Relaxed point defects in Sm3Ru (Pnma)

Each is one defect in a periodic cell, named by the atoms that it adds and removes. Nearby atoms may have rearranged, and its site needn't be the most stable one. Unless it was free, the lattice is the bulk crystal's, which may come from another functional.

One interstitial N atom (NRu12Sm36), relaxed in r2SCAN with the lattice free:
49
Lattice="-0.0049 -9.4837 -0.0018 -7.3082 -0.0049 -6.4878 -0.0102 -18.9706 -19.4666" pbc="T T T"
Sm -6.974 -26.096 -25.081
Ru -6.563 -21.523 -22.96
N -3.669 -18.979 -22.698
Sm -4.011 -21.283 -21.863
Sm -6.065 -24.361 -21.607
Sm -5.891 -18.348 -21.568
Sm -2.461 -18.37 -20.674
Sm -2.363 -24.329 -20.559
Ru -4.458 -16.48 -19.663
Ru -2.864 -21.334 -19.207
Sm -6.963 -16.609 -18.568
Sm -4.95 -23.084 -18.349
Sm -4.935 -19.626 -18.292
Sm -1.34 -23.106 -17.327
Sm -1.25 -19.617 -17.319
Sm -3.31 -16.621 -17.086
Ru -6.514 -11.866 -16.448
Ru -0.809 -16.684 -15.982
Sm -4.014 -11.884 -15.301
Sm -6.051 -18.356 -15.077
Sm -6.032 -14.894 -15.092
Sm -2.379 -18.355 -14.102
Sm -2.372 -14.896 -14.076
Sm -0.354 -21.331 -13.868
Ru -4.477 -16.612 -13.209
Ru -2.856 -11.859 -12.722
Sm -6.979 -7.14 -12.063
Sm -4.96 -13.574 -11.855
Sm -4.954 -10.116 -11.828
Sm -1.282 -10.115 -10.853
Sm -1.301 -13.577 -10.838
Sm -3.319 -16.587 -10.629
Ru -6.524 -11.787 -9.949
Ru -0.818 -16.605 -9.483
Sm -4.023 -11.85 -8.844
Sm -6.083 -8.854 -8.612
Sm -5.993 -5.364 -8.604
Sm -2.398 -8.844 -7.639
Sm -2.383 -5.387 -7.581
Sm -0.37 -11.862 -7.363
Ru -4.469 -7.137 -6.723
Ru -2.875 -11.991 -6.268
Sm -4.969 -4.142 -5.371
Sm -4.872 -10.101 -5.257
Sm -1.442 -10.123 -4.363
Sm -1.268 -4.11 -4.323
Sm -3.322 -7.188 -4.068
Ru -0.77 -6.948 -2.971
Sm -0.359 -2.375 -0.85
